Relaxed structures from a DFT study of CH3CHC adsorbed on Si-terminated IrSi(011) (axes b < a < c)

They can include metastable forms and reference structures, such as a clean host or a free molecule. Learned potentials proposed many of the starting structures, and made any amorphous part.

A slab (C3H4Ir48Si48), relaxed in rev-vdW-DF2 with the first 48 atoms held:
103
Lattice="13.176 0 0 -5.5698 11.9409 0 0 0 25" pbc="T T F"
Si 6.923 2.416 6
Si -0.296 2.818 6
Si 2.237 5.401 6
Si 8.194 5.803 6
Si -2.449 8.386 6
Si 3.507 8.788 6
Si 6.04 11.371 6
Si -1.179 11.774 6
Ir 0.398 0.6 6.788
Ir 4.62 2.107 6.788
Ir 8.888 3.585 6.788
Ir -0.066 5.092 6.788
Ir 4.201 6.571 6.788
Ir 8.423 8.078 6.788
Ir -0.485 9.556 6.788
Ir 3.737 11.063 6.788
Ir 6.696 0.194 7.05
Ir 10.963 1.672 7.05
Ir 2.009 3.179 7.05
Ir 6.277 4.657 7.05
Ir -2.677 6.164 7.05
Ir 1.59 7.643 7.05
Ir 5.812 9.15 7.05
Ir -3.096 10.628 7.05
Si 2.703 0.961 7.837
Si 8.66 1.364 7.837
Si 11.193 3.947 7.837
Si 3.973 4.349 7.837
Si 6.506 6.932 7.837
Si -0.713 7.334 7.837
Si 1.82 9.917 7.837
Si 7.777 10.319 7.837
Si 12.434 0.724 8.916
Si 5.215 1.126 8.916
Si 7.747 3.709 8.916
Si 0.528 4.111 8.916
Si 3.061 6.694 8.916
Si 9.018 7.096 8.916
Si -1.625 9.68 8.916
Si 4.331 10.082 8.916
Ir 10.131 0.415 9.704
Ir 1.222 1.894 9.704
Ir 5.444 3.401 9.704
Ir 9.712 4.879 9.704
Ir 0.758 6.386 9.704
Ir 5.025 7.864 9.704
Ir -3.929 9.371 9.704
Ir 0.339 10.849 9.704
Ir 7.531 1.512 9.935
Ir -1.373 2.976 9.905
Ir 2.836 4.487 9.912
Ir 7.114 5.959 9.908
Ir -1.839 7.482 9.926
Ir 2.423 8.936 9.9
Ir 6.64 10.461 9.909
Ir -2.259 11.93 9.914
Si 3.512 2.269 10.732
Si 9.535 2.643 10.729
Si -1.177 5.257 10.747
Si 4.821 5.633 10.732
Si 7.309 8.242 10.73
Si 0.14 8.617 10.749
Si 2.64 11.216 10.703
Si -4.559 11.608 10.737
Si 0.112 2.137 11.88
Si 6.133 2.469 11.853
Si 8.597 5.129 11.884
Si 1.444 5.454 11.88
Si 3.891 8.092 11.871
Si -3.261 8.446 11.878
Si -0.766 11.037 11.899
Si 5.218 11.482 11.908
Ir 6.847 0.229 12.5
Ir 10.992 1.86 12.595
Ir 2.169 3.247 12.591
Ir 6.293 4.813 12.574
Ir -2.538 6.242 12.606
Ir 1.597 7.803 12.572
Ir 5.915 9.245 12.566
Ir -3.088 10.789 12.578
Ir 8.358 2.841 12.741
Ir 4.208 1.314 12.777
Ir -0.491 4.32 12.802
Ir 3.685 5.843 12.789
Ir 7.971 7.317 12.799
Ir -1.036 8.813 12.807
Ir 3.284 10.321 12.791
Ir 7.475 11.827 12.797
Si 1.861 1.036 13.402
Si 4.421 3.6 13.402
Si 10.326 4.022 13.417
Si -0.271 6.583 13.433
Si 5.647 7.016 13.397
Si 8.19 9.596 13.4
Si 9.15 0.704 13.624
Si 0.912 9.846 13.625
C 1.911 11.22 14.246
C 8.295 0.039 15.245
H 7.707 0.835 15.732
H 4.169 10.428 15.741
C 3.529 11.165 16.249
H 2.857 10.623 16.934
H 4.173 11.822 16.852

A slab (C3H4Ir48Si48), relaxed in rev-vdW-DF2 with the first 48 atoms held:
103
Lattice="13.176 0 0 -5.5698 11.9409 0 0 0 25" pbc="T T F"
Si 6.923 2.416 6
Si -0.296 2.818 6
Si 2.237 5.401 6
Si 8.194 5.803 6
Si -2.449 8.386 6
Si 3.507 8.788 6
Si 6.04 11.371 6
Si -1.179 11.774 6
Ir 0.398 0.6 6.788
Ir 4.62 2.107 6.788
Ir 8.888 3.585 6.788
Ir -0.066 5.092 6.788
Ir 4.201 6.571 6.788
Ir 8.423 8.078 6.788
Ir -0.485 9.556 6.788
Ir 3.737 11.063 6.788
Ir 6.696 0.194 7.05
Ir 10.963 1.672 7.05
Ir 2.009 3.179 7.05
Ir 6.277 4.657 7.05
Ir -2.677 6.164 7.05
Ir 1.59 7.643 7.05
Ir 5.812 9.15 7.05
Ir -3.096 10.628 7.05
Si 2.703 0.961 7.837
Si 8.66 1.364 7.837
Si 11.193 3.947 7.837
Si 3.973 4.349 7.837
Si 6.506 6.932 7.837
Si -0.713 7.334 7.837
Si 1.82 9.917 7.837
Si 7.777 10.319 7.837
Si 12.434 0.724 8.916
Si 5.215 1.126 8.916
Si 7.747 3.709 8.916
Si 0.528 4.111 8.916
Si 3.061 6.694 8.916
Si 9.018 7.096 8.916
Si -1.625 9.68 8.916
Si 4.331 10.082 8.916
Ir 10.131 0.415 9.704
Ir 1.222 1.894 9.704
Ir 5.444 3.401 9.704
Ir 9.712 4.879 9.704
Ir 0.758 6.386 9.704
Ir 5.025 7.864 9.704
Ir -3.929 9.371 9.704
Ir 0.339 10.849 9.704
Ir 3.314 0.001 9.935
Ir 7.522 1.503 9.908
Ir -1.374 2.976 9.909
Ir 2.836 4.492 9.905
Ir 7.117 5.975 9.927
Ir -1.851 7.474 9.914
Ir 2.426 8.945 9.912
Ir 6.633 10.451 9.9
Si 3.493 2.295 10.729
Si 9.508 2.645 10.729
Si -1.17 5.253 10.737
Si 4.821 5.634 10.748
Si 0.131 8.62 10.732
Si 2.627 11.228 10.732
Si -4.572 11.613 10.708
Si 7.308 8.248 10.75
Si 0.153 2.122 11.907
Si 6.141 2.496 11.884
Si 8.592 5.092 11.878
Si 1.448 5.484 11.88
Si 3.893 8.094 11.88
Si -3.291 8.447 11.896
Si -0.797 11.08 11.853
Si 5.252 11.425 11.872
Ir -3.129 10.774 12.496
Ir 6.83 0.274 12.573
Ir 11.008 1.805 12.563
Ir 2.168 3.288 12.594
Ir 6.288 4.815 12.607
Ir -2.534 6.24 12.579
Ir 1.585 7.817 12.591
Ir 5.958 9.225 12.575
Ir 4.168 1.312 12.741
Ir 8.39 2.853 12.799
Ir -0.489 4.312 12.797
Ir 3.683 5.861 12.802
Ir 7.984 7.263 12.807
Ir -1.029 8.847 12.777
Ir 3.298 10.288 12.79
Ir 7.532 11.824 12.806
Si 9.101 0.62 13.395
Si 4.408 3.595 13.418
Si 10.363 4.015 13.4
Si -0.289 6.603 13.402
Si 5.639 7.016 13.433
Si 0.954 10.006 13.401
Si 1.892 1.137 13.632
Si 8.102 9.465 13.626
C -4.256 10.955 14.246
C 1.698 0.061 15.245
H -1.769 11.478 15.42
H 0.847 0.366 15.874
C -2.619 11.733 16.072
H 3.22 0.678 16.666
H -2.786 10.891 16.764

A slab (C3H4Ir48Si48), relaxed in rev-vdW-DF2 with the first 48 atoms held:
103
Lattice="13.176 0 0 -5.5698 11.9409 0 0 0 25" pbc="T T F"
Si 6.923 2.416 6
Si -0.296 2.818 6
Si 2.237 5.401 6
Si 8.194 5.803 6
Si -2.449 8.386 6
Si 3.507 8.788 6
Si 6.04 11.371 6
Si -1.179 11.774 6
Ir 0.398 0.6 6.788
Ir 4.62 2.107 6.788
Ir 8.888 3.585 6.788
Ir -0.066 5.092 6.788
Ir 4.201 6.571 6.788
Ir 8.423 8.078 6.788
Ir -0.485 9.556 6.788
Ir 3.737 11.063 6.788
Ir 6.696 0.194 7.05
Ir 10.963 1.672 7.05
Ir 2.009 3.179 7.05
Ir 6.277 4.657 7.05
Ir -2.677 6.164 7.05
Ir 1.59 7.643 7.05
Ir 5.812 9.15 7.05
Ir -3.096 10.628 7.05
Si 2.703 0.961 7.837
Si 8.66 1.364 7.837
Si 11.193 3.947 7.837
Si 3.973 4.349 7.837
Si 6.506 6.932 7.837
Si -0.713 7.334 7.837
Si 1.82 9.917 7.837
Si 7.777 10.319 7.837
Si 12.434 0.724 8.916
Si 5.215 1.126 8.916
Si 7.747 3.709 8.916
Si 0.528 4.111 8.916
Si 3.061 6.694 8.916
Si 9.018 7.096 8.916
Si -1.625 9.68 8.916
Si 4.331 10.082 8.916
Ir 10.131 0.415 9.704
Ir 1.222 1.894 9.704
Ir 5.444 3.401 9.704
Ir 9.712 4.879 9.704
Ir 0.758 6.386 9.704
Ir 5.025 7.864 9.704
Ir -3.929 9.371 9.704
Ir 0.339 10.849 9.704
Ir -1.365 2.978 9.894
Ir 2.833 4.486 9.908
Ir 7.113 5.955 9.903
Ir -1.85 7.471 9.905
Ir 2.424 8.944 9.912
Ir 6.639 10.454 9.911
Ir -2.262 11.927 9.909
Ir 7.547 1.536 9.971
Si 3.5 2.265 10.733
Si 9.538 2.671 10.722
Si -1.175 5.255 10.74
Si 4.807 5.641 10.729
Si 7.316 8.234 10.732
Si 0.131 8.614 10.742
Si 2.634 11.22 10.74
Si -4.554 11.601 10.732
Si 0.088 2.106 11.872
Si 6.064 2.441 11.859
Si 8.606 5.065 11.882
Si 1.436 5.465 11.884
Si 3.895 8.092 11.883
Si -3.243 8.436 11.877
Si -0.799 11.067 11.886
Si 5.24 11.415 11.88
Ir 10.939 1.834 12.505
Ir 6.263 4.801 12.537
Ir 6.824 0.228 12.571
Ir 2.14 3.245 12.571
Ir -2.533 6.217 12.558
Ir 1.59 7.796 12.59
Ir 5.962 9.206 12.575
Ir -3.101 10.775 12.581
Ir 4.165 1.316 12.799
Ir 8.256 2.794 12.758
Ir -0.498 4.287 12.787
Ir 3.672 5.847 12.794
Ir 7.995 7.268 12.777
Ir -1.016 8.819 12.793
Ir 3.311 10.277 12.799
Ir 7.473 11.806 12.782
Si 9.102 0.616 13.429
Si 1.831 1.031 13.414
Si 4.379 3.609 13.407
Si -0.297 6.576 13.415
Si 5.661 6.993 13.395
Si 8.206 9.555 13.409
Si 0.959 9.981 13.418
Si 10.406 4 13.56
C 8.954 3.625 14.581
H 6.584 2.57 15.363
C 8.384 3.684 15.784
C 7.033 3.167 16.169
H 6.35 4.001 16.409
H 8.966 4.161 16.585
H 7.099 2.54 17.073

A slab (C3H4Ir48Si48), relaxed in rev-vdW-DF2 with the first 48 atoms held:
103
Lattice="13.176 0 0 -5.5698 11.9409 0 0 0 25" pbc="T T F"
Si 6.923 2.416 6
Si -0.296 2.818 6
Si 2.237 5.401 6
Si 8.194 5.803 6
Si -2.449 8.386 6
Si 3.507 8.788 6
Si 6.04 11.371 6
Si -1.179 11.774 6
Ir 0.398 0.6 6.788
Ir 4.62 2.107 6.788
Ir 8.888 3.585 6.788
Ir -0.066 5.092 6.788
Ir 4.201 6.571 6.788
Ir 8.423 8.078 6.788
Ir -0.485 9.556 6.788
Ir 3.737 11.063 6.788
Ir 6.696 0.194 7.05
Ir 10.963 1.672 7.05
Ir 2.009 3.179 7.05
Ir 6.277 4.657 7.05
Ir -2.677 6.164 7.05
Ir 1.59 7.643 7.05
Ir 5.812 9.15 7.05
Ir -3.096 10.628 7.05
Si 2.703 0.961 7.837
Si 8.66 1.364 7.837
Si 11.193 3.947 7.837
Si 3.973 4.349 7.837
Si 6.506 6.932 7.837
Si -0.713 7.334 7.837
Si 1.82 9.917 7.837
Si 7.777 10.319 7.837
Si 12.434 0.724 8.916
Si 5.215 1.126 8.916
Si 7.747 3.709 8.916
Si 0.528 4.111 8.916
Si 3.061 6.694 8.916
Si 9.018 7.096 8.916
Si -1.625 9.68 8.916
Si 4.331 10.082 8.916
Ir 10.131 0.415 9.704
Ir 1.222 1.894 9.704
Ir 5.444 3.401 9.704
Ir 9.712 4.879 9.704
Ir 0.758 6.386 9.704
Ir 5.025 7.864 9.704
Ir -3.929 9.371 9.704
Ir 0.339 10.849 9.704
Ir 7.524 1.496 9.904
Ir -1.382 2.971 9.914
Ir 2.832 4.489 9.908
Ir 7.099 5.949 9.922
Ir -1.85 7.474 9.907
Ir 2.42 8.935 9.909
Ir 6.641 10.458 9.915
Ir -2.258 11.929 9.921
Si 3.529 2.28 10.71
Si 9.497 2.647 10.735
Si -1.178 5.255 10.72
Si 7.312 8.234 10.722
Si 0.134 8.613 10.747
Si 2.638 11.214 10.724
Si -4.556 11.603 10.741
Si 4.799 5.639 10.781
Si 6.115 2.465 11.834
Si 1.427 5.479 11.84
Si 0.078 2.125 11.88
Si 8.551 5.091 11.869
Si 3.879 8.033 11.886
Si -3.257 8.447 11.878
Si -0.791 11.04 11.87
Si 5.245 11.425 11.88
Ir 6.833 0.252 12.544
Ir -2.562 6.226 12.548
Ir 10.954 1.83 12.584
Ir 2.128 3.237 12.565
Ir 6.244 4.77 12.613
Ir 1.577 7.809 12.612
Ir 5.931 9.188 12.557
Ir -3.105 10.773 12.595
Ir 4.188 1.302 12.736
Ir 8.347 2.852 12.792
Ir -0.517 4.322 12.784
Ir 7.971 7.283 12.777
Ir -1.026 8.83 12.802
Ir 3.304 10.269 12.78
Ir 7.48 11.824 12.798
Ir 3.639 5.823 12.9
Si 9.08 0.606 13.398
Si 1.877 1.022 13.417
Si 10.321 4.022 13.404
Si -0.317 6.596 13.386
Si 5.653 6.971 13.43
Si 8.182 9.563 13.398
Si 0.966 9.993 13.419
Si 4.638 3.412 13.723
C 3.022 4.119 14.237
C 2.627 5.205 15.003
H 1.575 5.51 14.952
H 4.433 5.404 16.183
C 3.373 5.692 16.215
H 3.3 6.785 16.309
H 2.926 5.252 17.124

A slab (C3H4Ir48Si48), relaxed in rev-vdW-DF2 with the first 48 atoms held:
103
Lattice="13.176 0 0 -5.5698 11.9409 0 0 0 25" pbc="T T F"
Si 6.923 2.416 6
Si -0.296 2.818 6
Si 2.237 5.401 6
Si 8.194 5.803 6
Si -2.449 8.386 6
Si 3.507 8.788 6
Si 6.04 11.371 6
Si -1.179 11.774 6
Ir 0.398 0.6 6.788
Ir 4.62 2.107 6.788
Ir 8.888 3.585 6.788
Ir -0.066 5.092 6.788
Ir 4.201 6.571 6.788
Ir 8.423 8.078 6.788
Ir -0.485 9.556 6.788
Ir 3.737 11.063 6.788
Ir 6.696 0.194 7.05
Ir 10.963 1.672 7.05
Ir 2.009 3.179 7.05
Ir 6.277 4.657 7.05
Ir -2.677 6.164 7.05
Ir 1.59 7.643 7.05
Ir 5.812 9.15 7.05
Ir -3.096 10.628 7.05
Si 2.703 0.961 7.837
Si 8.66 1.364 7.837
Si 11.193 3.947 7.837
Si 3.973 4.349 7.837
Si 6.506 6.932 7.837
Si -0.713 7.334 7.837
Si 1.82 9.917 7.837
Si 7.777 10.319 7.837
Si 12.434 0.724 8.916
Si 5.215 1.126 8.916
Si 7.747 3.709 8.916
Si 0.528 4.111 8.916
Si 3.061 6.694 8.916
Si 9.018 7.096 8.916
Si -1.625 9.68 8.916
Si 4.331 10.082 8.916
Ir 10.131 0.415 9.704
Ir 1.222 1.894 9.704
Ir 5.444 3.401 9.704
Ir 9.712 4.879 9.704
Ir 0.758 6.386 9.704
Ir 5.025 7.864 9.704
Ir -3.929 9.371 9.704
Ir 0.339 10.849 9.704
Ir 3.318 0.006 9.922
Ir 7.524 1.513 9.919
Ir -1.374 2.981 9.917
Ir 2.854 4.496 9.929
Ir 7.113 5.971 9.925
Ir -1.85 7.474 9.921
Ir 2.429 8.956 9.925
Ir 6.645 10.461 9.922
Si 0.126 8.633 10.732
Si 2.623 11.246 10.743
Si -4.543 11.608 10.748
Si 3.51 2.279 10.762
Si 9.509 2.662 10.754
Si -1.2 5.274 10.751
Si 4.8 5.652 10.789
Si 7.321 8.25 10.767
Si 1.437 5.467 11.814
Si 3.997 8.167 11.85
Si 0.129 2.148 11.879
Si 6.137 2.537 11.892
Si 8.612 5.167 11.894
Si -3.185 8.476 11.904
Si -0.744 11.091 11.896
Si 5.284 11.491 11.89
Ir 6.851 0.313 12.614
Ir 10.988 1.884 12.613
Ir 2.176 3.299 12.61
Ir 6.236 4.915 12.583
Ir 1.747 7.805 12.572
Ir 5.991 9.279 12.646
Ir -3.033 10.814 12.593
Ir -2.499 6.269 12.657
Ir 4.213 1.367 12.827
Ir 8.364 2.923 12.803
Ir -0.478 4.332 12.757
Ir 8.019 7.344 12.833
Ir -0.92 8.793 12.831
Ir 3.333 10.332 12.793
Ir 7.522 11.852 12.816
Ir 3.635 5.915 13.196
Si 9.109 0.673 13.403
Si 1.885 1.072 13.425
Si 10.357 4.066 13.433
Si 8.267 9.624 13.431
Si 1.004 10.025 13.416
Si 4.407 3.65 13.465
Si 5.704 7.081 13.492
Si -0.213 6.564 13.611
C 2.118 6.697 14.188
C 1.113 6.454 15.184
H 1.388 4.344 15.554
H 0.805 7.397 15.673
C 1.19 5.265 16.12
H 0.245 5.143 16.668
H 1.999 5.399 16.856
